Relaxed structures: I41/amd Sn(100) on P4/mmm MnPt(101)

3 cells of Sn(100) on 2 of MnPt(101), with [010] along [010]; the film is strained by −3.2% and −3.4% in the plane and +2.4% along its normal. The learned potential PET-MAD placed the film on the substrate, for up to three pairs of terminations. DFT then relaxed up to 6 Å on each side of the interface, with the rest of the substrate held and the rest of the film rigid, and the same atoms of each slab alone.

The interface (Mn24Pt24Sn24), relaxed in r2SCAN+rVV10:
72
Lattice="-2.9508 4.8195 0 -7.8716 -4.8195 0 0 0 35.84" pbc="T T F"
Mn -7.377 -4.517 6.578
Mn -8.852 -2.107 6.578
Pt -6.147 -2.107 6.578
Mn -3.441 -2.107 6.578
Pt -7.622 0.303 6.578
Mn -4.917 0.303 6.578
Pt -2.211 0.303 6.578
Pt -3.686 2.713 6.578
Pt -8.607 -3.613 8.812
Mn -5.902 -3.613 8.812
Pt -10.083 -1.204 8.812
Mn -7.377 -1.204 8.812
Pt -4.671 -1.204 8.812
Mn -1.966 -1.204 8.812
Pt -6.147 1.206 8.812
Mn -3.441 1.206 8.812
Pt -7.132 -2.71 11.046
Mn -4.426 -2.71 11.046
Pt -8.607 -0.3 11.046
Mn -5.902 -0.3 11.046
Pt -3.196 -0.3 11.046
Mn -0.49 -0.3 11.046
Pt -4.671 2.11 11.046
Mn -1.966 2.11 11.046
Mn -6.891 -4.216 13.267
Mn -8.364 -1.81 13.267
Pt -5.661 -1.809 13.276
Pt -7.138 0.599 13.279
Mn -4.43 0.603 13.271
Pt -1.729 0.598 13.28
Mn -5.903 3.01 13.271
Pt -3.203 3.009 13.278
Pt -8.131 -3.321 15.507
Mn -5.417 -3.315 15.505
Pt -9.605 -0.911 15.488
Mn -6.891 -0.907 15.505
Pt -4.192 -0.909 15.498
Mn -1.483 -0.908 15.516
Pt -5.67 1.499 15.515
Mn -2.959 1.503 15.516
Mn -7.859 -4.811 17.741
Mn -9.335 -2.401 17.741
Pt -6.636 -2.405 17.706
Mn -3.928 -2.405 17.749
Pt -8.118 0.001 17.695
Mn -5.404 0.006 17.749
Pt -2.704 0.002 17.717
Pt -4.178 2.413 17.723
Sn -5.98 -1.996 20.282
Sn -3.388 -0.413 20.31
Sn -8.649 -0.316 20.323
Sn -0.765 1.193 20.31
Sn -6.022 1.288 20.333
Sn -3.374 2.909 20.251
Sn -8.465 -3.519 23.311
Sn -5.839 -1.912 23.325
Sn -8.819 -0.423 23.317
Sn -3.231 -0.313 23.304
Sn -6.182 1.191 23.318
Sn -3.554 2.802 23.303
Sn -6.073 -2.053 26.338
Sn -3.449 -0.446 26.338
Sn -8.583 -0.277 26.335
Sn -0.825 1.16 26.338
Sn -5.959 1.33 26.335
Sn -3.335 2.936 26.335
Sn -8.385 -3.473 29.325
Sn -5.761 -1.867 29.325
Sn -8.891 -0.467 29.325
Sn -3.137 -0.261 29.325
Sn -6.267 1.139 29.325
Sn -3.643 2.745 29.325

The strained slab of I41/amd Sn(100) alone (Sn24), relaxed in r2SCAN+rVV10:
24
Lattice="-2.9508 4.8195 0 -7.8716 -4.8195 0 0 0 22.4" pbc="T T F"
Sn -6.145 -2.095 6.761
Sn -3.521 -0.488 6.765
Sn -8.532 -0.243 6.766
Sn -0.897 1.118 6.764
Sn -5.908 1.364 6.76
Sn -3.284 2.971 6.763
Sn -6.019 -2.017 9.671
Sn -3.395 -0.41 9.674
Sn -8.655 -0.318 9.674
Sn -0.771 1.196 9.673
Sn -6.031 1.289 9.67
Sn -3.407 2.895 9.672
Sn -6.08 -2.055 12.697
Sn -3.456 -0.449 12.697
Sn -8.59 -0.279 12.695
Sn -0.832 1.157 12.697
Sn -5.966 1.327 12.695
Sn -3.342 2.934 12.695
Sn -8.392 -3.476 15.684
Sn -5.768 -1.87 15.684
Sn -8.898 -0.47 15.684
Sn -3.144 -0.263 15.684
Sn -6.274 1.136 15.684
Sn -3.65 2.743 15.684
